Relaxed structures from a DFT study of Ge on Ga's site at the threading edge (a-type) dislocation in GaN (P63mc)

They can include metastable forms and reference structures, such as a clean host or a free molecule. Learned potentials proposed many of the starting structures, and made any amorphous part.

The defect in the perfect supercell (Ga335GeN336, charge +1), relaxed in r2SCAN:
672
Lattice="17.5099 -19.2996 0 20.6935 19.2996 0 0 0 10.3674" pbc="T T T"
Ge 17.51 -17.462 -0.001
Ga 15.897 -14.698 0.009
Ga 19.123 -14.698 0.009
Ga 17.51 -11.943 0.001
Ga 1.586 -0.94 0.009
Ga 4.779 -0.921 0.001
Ga 33.424 -0.921 0.001
Ga 36.617 -0.941 0.009
Ga 3.199 1.853 0.009
Ga 35.004 1.853 0.009
N 17.51 -17.462 1.888
N 11.143 -11.948 1.949
N 14.328 -11.95 1.95
N 20.692 -11.95 1.95
N 23.876 -11.948 1.949
N 9.551 -9.191 1.948
N 12.735 -9.192 1.948
N 15.918 -9.192 1.949
N 19.101 -9.192 1.949
N 22.284 -9.192 1.948
N 25.469 -9.191 1.948
N 7.959 -6.433 1.948
N 11.143 -6.434 1.948
N 14.326 -6.434 1.948
N 17.51 -6.434 1.948
N 20.693 -6.434 1.948
N 23.877 -6.434 1.947
N 27.061 -6.433 1.947
N 30.245 -6.433 1.948
N 6.366 -3.675 1.949
N 9.55 -3.676 1.948
N 12.734 -3.676 1.947
N 15.918 -3.676 1.947
N 19.102 -3.677 1.947
N 22.285 -3.676 1.947
N 25.469 -3.676 1.947
N 28.653 -3.676 1.948
N 31.837 -3.675 1.949
N 7.958 -0.919 1.949
N 11.142 -0.919 1.948
N 14.326 -0.919 1.947
N 17.51 -0.919 1.947
N 20.694 -0.919 1.946
N 23.878 -0.919 1.947
N 27.061 -0.919 1.948
N 30.246 -0.919 1.949
N 6.364 1.838 1.95
N 9.549 1.838 1.948
N 12.734 1.838 1.947
N 15.918 1.838 1.946
N 19.102 1.838 1.946
N 22.286 1.838 1.946
N 25.47 1.838 1.947
N 28.654 1.838 1.948
N 31.839 1.838 1.95
N 7.958 4.595 1.949
N 11.142 4.595 1.947
N 14.326 4.595 1.947
N 17.51 4.595 1.946
N 20.694 4.595 1.946
N 23.878 4.595 1.947
N 27.061 4.595 1.948
N 30.245 4.595 1.949
N 9.55 7.352 1.948
N 12.734 7.353 1.947
N 15.918 7.353 1.947
N 19.102 7.353 1.947
N 22.285 7.353 1.947
N 25.469 7.353 1.947
N 28.653 7.352 1.948
N 11.143 10.11 1.947
N 14.327 10.11 1.947
N 17.51 10.11 1.947
N 20.694 10.11 1.948
N 23.877 10.11 1.948
N 27.061 10.11 1.948
N 15.919 12.868 1.948
N 19.102 12.868 1.949
N 22.285 12.868 1.949
N 25.468 12.868 1.948
N 17.511 15.626 1.95
N 23.876 15.626 1.95
N 15.917 -14.707 1.953
N 19.102 -14.707 1.953
N 22.284 -14.705 1.951
N 17.51 -11.95 1.953
N 1.589 -0.918 1.953
N 4.773 -0.918 1.953
N 33.43 -0.918 1.952
N 36.614 -0.918 1.953
N 3.182 1.84 1.953
N 35.022 1.84 1.953
N 33.429 4.594 1.951
N 20.694 15.625 1.951
Ga 14.318 -15.619 2.598
Ga 17.51 -15.6 2.591
Ga 20.702 -15.619 2.598
Ga 12.731 -12.863 2.59
Ga 15.916 -12.857 2.593
Ga 19.104 -12.857 2.593
Ga 22.289 -12.863 2.589
Ga 11.142 -10.108 2.587
Ga 14.326 -10.106 2.588
Ga 17.51 -10.104 2.589
Ga 20.694 -10.106 2.588
Ga 23.878 -10.107 2.587
Ga 27.062 -10.109 2.586
Ga 9.551 -7.352 2.587
Ga 12.735 -7.351 2.587
Ga 22.285 -7.351 2.586
Ga 25.469 -7.351 2.586
Ga 28.652 -7.352 2.586
Ga 15.918 -7.349 2.587
Ga 19.102 -7.349 2.587
Ga 4.778 -4.598 2.588
Ga 7.961 -4.596 2.587
Ga 11.144 -4.595 2.586
Ga 14.327 -4.594 2.586
Ga 17.51 -4.593 2.586
Ga 20.694 -4.594 2.586
Ga 23.877 -4.595 2.586
Ga 27.059 -4.595 2.586
Ga 30.242 -4.596 2.587
Ga 3.19 -1.844 2.593
Ga 6.372 -1.84 2.589
Ga 9.554 -1.839 2.587
Ga 12.736 -1.838 2.586
Ga 15.919 -1.837 2.585
Ga 19.102 -1.837 2.585
Ga 22.285 -1.838 2.585
Ga 25.468 -1.838 2.586
Ga 28.65 -1.839 2.587
Ga 31.831 -1.841 2.589
Ga 35.013 -1.844 2.593
Ga 1.612 0.907 2.591
Ga 4.784 0.916 2.593
Ga 7.963 0.918 2.588
Ga 11.145 0.919 2.586
Ga 14.327 0.919 2.585
Ga 17.51 0.919 2.585
Ga 20.693 0.919 2.585
Ga 23.876 0.919 2.585
Ga 27.059 0.919 2.586
Ga 30.241 0.918 2.588
Ga 33.419 0.916 2.593
Ga 36.591 0.907 2.591
Ga 6.372 3.677 2.589
Ga 9.554 3.676 2.587
Ga 12.736 3.676 2.586
Ga 15.919 3.676 2.585
Ga 19.102 3.676 2.585
Ga 22.285 3.676 2.585
Ga 25.467 3.676 2.586
Ga 28.65 3.676 2.587
Ga 31.831 3.677 2.589
Ga 7.962 6.435 2.587
Ga 11.144 6.434 2.586
Ga 14.327 6.433 2.586
Ga 17.51 6.433 2.585
Ga 20.693 6.432 2.585
Ga 23.876 6.433 2.586
Ga 27.059 6.433 2.586
Ga 30.242 6.434 2.587
Ga 12.735 9.19 2.586
Ga 15.918 9.189 2.586
Ga 19.101 9.189 2.586
Ga 22.285 9.189 2.586
Ga 25.469 9.19 2.586
Ga 28.652 9.191 2.586
Ga 14.325 11.946 2.586
Ga 17.509 11.945 2.587
Ga 20.693 11.944 2.587
Ga 23.878 11.945 2.587
Ga 27.061 11.947 2.587
Ga 15.916 14.702 2.588
Ga 19.1 14.7 2.589
Ga 22.287 14.7 2.589
Ga 20.694 17.452 2.598
N 14.327 -15.624 4.548
N 17.51 -15.63 4.535
N 20.692 -15.624 4.548
N 12.735 -12.867 4.542
N 15.919 -12.87 4.545
N 19.101 -12.87 4.545
N 22.284 -12.867 4.542
N 11.143 -10.11 4.54
N 14.327 -10.111 4.541
N 17.51 -10.111 4.542
N 20.693 -10.111 4.541
N 23.877 -10.11 4.54
N 27.06 -10.109 4.539
N 9.551 -7.352 4.54
N 12.735 -7.353 4.54
N 15.918 -7.353 4.54
N 19.102 -7.353 4.54
N 22.285 -7.353 4.539
N 25.469 -7.352 4.539
N 28.653 -7.352 4.539
N 4.774 -4.593 4.541
N 7.959 -4.595 4.54
N 11.143 -4.595 4.54
N 14.326 -4.596 4.539
N 17.51 -4.596 4.539
N 20.693 -4.596 4.539
N 23.877 -4.596 4.539
N 27.061 -4.595 4.539
N 30.245 -4.594 4.54
N 3.181 -1.836 4.545
N 6.366 -1.837 4.542
N 9.55 -1.838 4.54
N 12.734 -1.838 4.539
N 15.918 -1.838 4.539
N 19.102 -1.838 4.538
N 22.285 -1.838 4.538
N 25.469 -1.838 4.539
N 28.653 -1.838 4.54
N 31.837 -1.837 4.542
N 35.022 -1.835 4.545
N 1.587 0.922 4.535
N 4.772 0.92 4.545
N 7.957 0.919 4.541
N 11.142 0.919 4.539
N 14.326 0.919 4.539
N 17.51 0.919 4.538
N 20.694 0.919 4.538
N 23.878 0.919 4.539
N 27.062 0.919 4.539
N 30.246 0.919 4.541
N 33.431 0.92 4.545
N 36.617 0.922 4.535
N 6.366 3.676 4.542
N 9.55 3.676 4.54
N 12.734 3.676 4.539
N 15.918 3.676 4.538
N 19.102 3.676 4.538
N 22.285 3.676 4.538
N 25.469 3.676 4.539
N 28.653 3.676 4.54
N 31.837 3.676 4.542
N 7.958 6.433 4.54
N 11.142 6.433 4.539
N 14.326 6.433 4.539
N 17.51 6.434 4.538
N 20.694 6.434 4.539
N 23.877 6.433 4.539
N 27.061 6.433 4.539
N 30.245 6.433 4.54
N 12.734 9.191 4.539
N 15.918 9.191 4.539
N 19.102 9.191 4.539
N 22.285 9.191 4.539
N 25.469 9.191 4.539
N 28.653 9.191 4.54
N 14.327 11.948 4.54
N 17.51 11.948 4.54
N 20.694 11.948 4.54
N 23.877 11.948 4.54
N 27.06 11.948 4.54
N 15.919 14.706 4.541
N 19.102 14.706 4.542
N 22.285 14.706 4.542
N 20.694 17.463 4.548
Ga 17.51 -17.462 5.175
Ga 15.915 -14.701 5.181
Ga 19.105 -14.701 5.181
Ga 22.292 -14.701 5.182
Ga 11.139 -11.945 5.179
Ga 14.323 -11.944 5.181
Ga 17.51 -11.942 5.182
Ga 20.697 -11.944 5.181
Ga 23.88 -11.945 5.179
Ga 9.55 -9.19 5.178
Ga 12.733 -9.189 5.179
Ga 15.918 -9.187 5.179
Ga 19.103 -9.187 5.179
Ga 22.287 -9.188 5.179
Ga 25.47 -9.189 5.178
Ga 7.959 -6.434 5.178
Ga 11.143 -6.433 5.178
Ga 14.326 -6.432 5.178
Ga 17.51 -6.431 5.178
Ga 20.694 -6.431 5.178
Ga 23.877 -6.432 5.178
Ga 27.061 -6.433 5.178
Ga 30.244 -6.434 5.178
Ga 6.369 -3.678 5.18
Ga 9.552 -3.676 5.178
Ga 12.735 -3.675 5.178
Ga 15.919 -3.675 5.178
Ga 19.102 -3.675 5.177
Ga 22.285 -3.675 5.177
Ga 25.468 -3.676 5.178
Ga 28.651 -3.677 5.178
Ga 31.834 -3.678 5.179
Ga 1.593 -0.923 5.181
Ga 4.78 -0.921 5.182
Ga 7.962 -0.92 5.179
Ga 11.145 -0.919 5.178
Ga 14.327 -0.918 5.177
Ga 17.51 -0.918 5.177
Ga 20.693 -0.919 5.177
Ga 23.876 -0.919 5.177
Ga 27.059 -0.919 5.178
Ga 30.241 -0.92 5.179
Ga 33.424 -0.921 5.182
Ga 36.61 -0.923 5.181
Ga 3.188 1.839 5.181
Ga 6.372 1.839 5.181
Ga 9.553 1.839 5.179
Ga 12.736 1.838 5.178
Ga 15.919 1.838 5.177
Ga 19.102 1.838 5.177
Ga 22.285 1.838 5.177
Ga 25.468 1.838 5.178
Ga 28.65 1.838 5.179
Ga 31.832 1.839 5.181
Ga 35.016 1.839 5.181
Ga 7.963 4.597 5.179
Ga 11.145 4.596 5.178
Ga 14.327 4.595 5.177
Ga 17.51 4.595 5.177
Ga 20.693 4.595 5.177
Ga 23.876 4.595 5.177
Ga 27.058 4.595 5.178
Ga 30.24 4.597 5.179
Ga 33.421 4.599 5.182
Ga 9.553 7.353 5.178
Ga 12.736 7.352 5.178
Ga 15.918 7.352 5.177
Ga 19.101 7.351 5.177
Ga 22.285 7.351 5.177
Ga 25.468 7.352 5.178
Ga 28.65 7.353 5.178
Ga 11.143 10.11 5.178
Ga 14.326 10.108 5.178
Ga 17.509 10.107 5.178
Ga 20.693 10.107 5.178
Ga 23.877 10.107 5.178
Ga 27.06 10.109 5.178
Ga 15.917 12.864 5.179
Ga 19.101 12.862 5.179
Ga 22.286 12.862 5.179
Ga 25.469 12.865 5.179
Ga 17.509 15.619 5.181
Ga 20.693 15.616 5.182
Ga 23.878 15.619 5.181
N 17.51 -17.462 7.131
N 15.923 -14.709 7.141
N 19.097 -14.709 7.141
N 22.284 -14.706 7.135
N 14.328 -11.95 7.135
N 20.692 -11.95 7.135
N 11.144 -11.948 7.133
N 17.51 -11.949 7.135
N 23.876 -11.948 7.133
N 9.551 -9.191 7.132
N 12.735 -9.192 7.132
N 15.918 -9.192 7.133
N 19.101 -9.192 7.133
N 22.284 -9.192 7.132
N 25.468 -9.191 7.131
N 7.959 -6.433 7.132
N 11.143 -6.434 7.132
N 14.326 -6.434 7.132
N 17.51 -6.434 7.132
N 20.693 -6.434 7.131
N 23.877 -6.434 7.131
N 27.061 -6.433 7.131
N 30.245 -6.433 7.131
N 6.367 -3.675 7.133
N 9.55 -3.676 7.132
N 12.734 -3.676 7.131
N 15.918 -3.676 7.131
N 19.102 -3.677 7.131
N 22.285 -3.676 7.131
N 25.469 -3.676 7.131
N 28.653 -3.676 7.132
N 31.837 -3.675 7.133
N 1.59 -0.913 7.141
N 4.774 -0.918 7.135
N 7.958 -0.919 7.133
N 11.142 -0.919 7.131
N 14.326 -0.919 7.131
N 17.51 -0.919 7.13
N 20.694 -0.919 7.13
N 23.878 -0.919 7.13
N 27.061 -0.919 7.131
N 30.246 -0.919 7.133
N 33.429 -0.918 7.135
N 36.613 -0.912 7.141
N 3.177 1.836 7.141
N 6.364 1.838 7.135
N 9.549 1.838 7.132
N 12.733 1.838 7.131
N 15.918 1.838 7.13
N 19.102 1.838 7.13
N 22.286 1.838 7.13
N 25.47 1.838 7.131
N 28.654 1.838 7.132
N 31.84 1.838 7.135
N 35.026 1.836 7.141
N 7.958 4.595 7.133
N 11.142 4.595 7.131
N 14.326 4.595 7.13
N 17.51 4.595 7.13
N 20.694 4.595 7.13
N 23.878 4.595 7.13
N 27.061 4.595 7.131
N 30.246 4.595 7.133
N 33.43 4.594 7.135
N 9.55 7.352 7.132
N 12.734 7.353 7.131
N 15.918 7.353 7.13
N 19.102 7.353 7.131
N 22.285 7.353 7.131
N 25.469 7.353 7.131
N 28.653 7.352 7.132
N 11.143 10.11 7.131
N 14.327 10.11 7.131
N 17.51 10.11 7.131
N 20.694 10.11 7.131
N 23.877 10.11 7.131
N 27.061 10.11 7.132
N 15.919 12.868 7.132
N 19.102 12.868 7.133
N 22.285 12.868 7.133
N 25.468 12.868 7.132
N 17.512 15.627 7.135
N 20.694 15.626 7.135
N 23.876 15.627 7.135
Ga 14.321 -15.62 7.771
Ga 17.51 -15.626 7.753
Ga 20.699 -15.62 7.771
Ga 12.732 -12.863 7.772
Ga 15.918 -12.861 7.771
Ga 19.101 -12.861 7.771
Ga 22.288 -12.863 7.772
Ga 11.142 -10.108 7.771
Ga 14.326 -10.106 7.771
Ga 17.51 -10.104 7.772
Ga 20.694 -10.106 7.771
Ga 23.878 -10.107 7.77
Ga 27.061 -10.109 7.77
Ga 9.551 -7.352 7.77
Ga 12.735 -7.351 7.77
Ga 22.285 -7.351 7.77
Ga 25.469 -7.351 7.77
Ga 28.652 -7.352 7.77
Ga 15.918 -7.35 7.77
Ga 19.102 -7.349 7.77
Ga 4.778 -4.597 7.771
Ga 7.961 -4.596 7.771
Ga 11.144 -4.595 7.77
Ga 14.327 -4.594 7.77
Ga 17.51 -4.593 7.769
Ga 20.694 -4.594 7.769
Ga 23.876 -4.595 7.769
Ga 27.059 -4.595 7.77
Ga 30.242 -4.596 7.77
Ga 3.189 -1.84 7.771
Ga 6.372 -1.84 7.772
Ga 9.553 -1.839 7.77
Ga 12.736 -1.838 7.769
Ga 15.919 -1.837 7.769
Ga 19.102 -1.837 7.769
Ga 22.285 -1.838 7.769
Ga 25.468 -1.838 7.769
Ga 28.65 -1.839 7.77
Ga 31.832 -1.84 7.771
Ga 35.015 -1.841 7.771
Ga 1.59 0.92 7.753
Ga 4.78 0.916 7.771
Ga 7.962 0.918 7.771
Ga 11.144 0.919 7.77
Ga 14.327 0.919 7.769
Ga 17.51 0.919 7.769
Ga 20.693 0.919 7.769
Ga 23.876 0.919 7.769
Ga 27.059 0.919 7.77
Ga 30.241 0.918 7.771
Ga 33.423 0.916 7.771
Ga 36.613 0.92 7.753
Ga 6.372 3.677 7.772
Ga 9.553 3.676 7.77
Ga 12.736 3.676 7.769
Ga 15.919 3.676 7.769
Ga 19.102 3.676 7.769
Ga 22.285 3.676 7.769
Ga 25.468 3.676 7.769
Ga 28.65 3.676 7.77
Ga 31.832 3.677 7.772
Ga 7.961 6.434 7.771
Ga 11.144 6.434 7.77
Ga 14.327 6.433 7.769
Ga 17.51 6.433 7.769
Ga 20.693 6.432 7.769
Ga 23.876 6.433 7.769
Ga 27.059 6.433 7.77
Ga 30.242 6.434 7.771
Ga 12.735 9.19 7.769
Ga 15.918 9.189 7.769
Ga 19.101 9.189 7.77
Ga 22.285 9.189 7.77
Ga 25.469 9.19 7.77
Ga 28.652 9.191 7.77
Ga 14.325 11.946 7.77
Ga 17.509 11.945 7.77
Ga 20.693 11.945 7.771
Ga 23.878 11.945 7.771
Ga 27.061 11.947 7.77
Ga 15.916 14.703 7.771
Ga 19.1 14.7 7.772
Ga 22.287 14.7 7.772
Ga 20.693 17.455 7.771
N 17.51 -15.687 9.749
N 14.328 -15.624 9.726
N 20.692 -15.624 9.726
N 12.737 -12.868 9.726
N 15.926 -12.881 9.726
N 19.094 -12.881 9.726
N 22.283 -12.868 9.726
N 11.144 -10.11 9.724
N 14.329 -10.114 9.725
N 17.51 -10.114 9.725
N 20.69 -10.115 9.725
N 23.876 -10.11 9.724
N 27.06 -10.109 9.723
N 9.551 -7.352 9.723
N 12.736 -7.354 9.723
N 15.918 -7.354 9.724
N 19.101 -7.354 9.723
N 22.284 -7.354 9.723
N 25.469 -7.353 9.723
N 28.653 -7.352 9.723
N 4.773 -4.59 9.725
N 7.958 -4.594 9.724
N 11.143 -4.596 9.723
N 14.326 -4.596 9.723
N 17.51 -4.596 9.723
N 20.693 -4.596 9.723
N 23.877 -4.596 9.723
N 27.061 -4.595 9.723
N 30.246 -4.594 9.724
N 3.175 -1.824 9.726
N 6.363 -1.836 9.726
N 9.549 -1.838 9.724
N 12.734 -1.838 9.723
N 15.918 -1.838 9.722
N 19.102 -1.838 9.722
N 22.286 -1.838 9.722
N 25.47 -1.838 9.723
N 28.654 -1.837 9.723
N 31.84 -1.836 9.725
N 35.028 -1.824 9.726
N 4.759 0.919 9.726
N 7.953 0.919 9.725
N 11.14 0.919 9.723
N 14.325 0.919 9.722
N 17.51 0.919 9.722
N 20.694 0.919 9.722
N 23.878 0.919 9.722
N 27.063 0.919 9.723
N 30.25 0.919 9.725
N 33.444 0.919 9.726
N 1.537 0.951 9.749
N 36.667 0.951 9.749
N 6.365 3.675 9.726
N 9.55 3.676 9.724
N 12.734 3.676 9.723
N 15.918 3.676 9.722
N 19.102 3.676 9.722
N 22.286 3.676 9.722
N 25.47 3.676 9.723
N 28.654 3.676 9.724
N 31.838 3.675 9.726
N 7.957 6.432 9.724
N 11.142 6.433 9.723
N 14.326 6.434 9.722
N 17.51 6.434 9.722
N 20.694 6.434 9.722
N 23.878 6.434 9.723
N 27.062 6.433 9.723
N 30.246 6.433 9.724
N 12.735 9.191 9.723
N 15.918 9.191 9.723
N 19.102 9.191 9.723
N 22.285 9.191 9.723
N 25.469 9.191 9.723
N 28.653 9.191 9.723
N 14.327 11.95 9.723
N 17.51 11.949 9.724
N 20.694 11.95 9.724
N 23.877 11.949 9.724
N 27.06 11.95 9.724
N 15.921 14.71 9.725
N 19.102 14.707 9.726
N 22.285 14.708 9.726
N 20.694 17.463 9.726
Ga 22.295 -14.699 10.366
Ga 11.14 -11.945 10.363
Ga 14.325 -11.947 10.364
Ga 20.695 -11.946 10.364
Ga 23.88 -11.945 10.363
Ga 9.55 -9.19 10.362
Ga 12.734 -9.19 10.362
Ga 15.918 -9.188 10.364
Ga 19.102 -9.188 10.363
Ga 22.286 -9.19 10.362
Ga 25.47 -9.189 10.362
Ga 7.959 -6.433 10.362
Ga 11.143 -6.433 10.362
Ga 14.327 -6.432 10.362
Ga 17.51 -6.431 10.362
Ga 20.694 -6.432 10.362
Ga 23.877 -6.433 10.361
Ga 27.06 -6.433 10.361
Ga 30.244 -6.434 10.362
Ga 6.369 -3.677 10.364
Ga 9.552 -3.677 10.362
Ga 12.735 -3.676 10.362
Ga 15.918 -3.675 10.361
Ga 19.102 -3.675 10.361
Ga 22.285 -3.675 10.361
Ga 25.468 -3.676 10.361
Ga 28.651 -3.677 10.362
Ga 31.834 -3.677 10.363
Ga 7.961 -0.92 10.364
Ga 11.144 -0.919 10.362
Ga 14.327 -0.919 10.361
Ga 17.51 -0.918 10.361
Ga 20.693 -0.919 10.361
Ga 23.876 -0.919 10.361
Ga 27.059 -0.919 10.362
Ga 30.242 -0.92 10.363
Ga 6.369 1.839 10.364
Ga 9.552 1.838 10.362
Ga 12.735 1.838 10.361
Ga 15.918 1.838 10.361
Ga 19.102 1.838 10.361
Ga 22.285 1.838 10.361
Ga 25.468 1.838 10.361
Ga 28.652 1.838 10.362
Ga 31.835 1.839 10.364
Ga 7.963 4.596 10.363
Ga 11.145 4.596 10.362
Ga 14.327 4.595 10.361
Ga 17.51 4.595 10.361
Ga 20.693 4.595 10.361
Ga 23.876 4.595 10.361
Ga 27.059 4.595 10.362
Ga 30.241 4.596 10.363
Ga 33.418 4.601 10.366
Ga 9.553 7.353 10.362
Ga 12.736 7.353 10.361
Ga 15.918 7.352 10.361
Ga 19.102 7.351 10.361
Ga 22.285 7.351 10.361
Ga 25.468 7.352 10.361
Ga 28.651 7.353 10.362
Ga 11.143 10.11 10.361
Ga 14.327 10.109 10.361
Ga 17.509 10.108 10.362
Ga 20.693 10.107 10.362
Ga 23.877 10.108 10.362
Ga 27.06 10.11 10.362
Ga 15.918 12.866 10.362
Ga 19.101 12.863 10.363
Ga 22.286 12.863 10.363
Ga 25.469 12.866 10.362
Ga 17.51 15.622 10.364
Ga 20.693 15.612 10.366
Ga 23.877 15.622 10.364
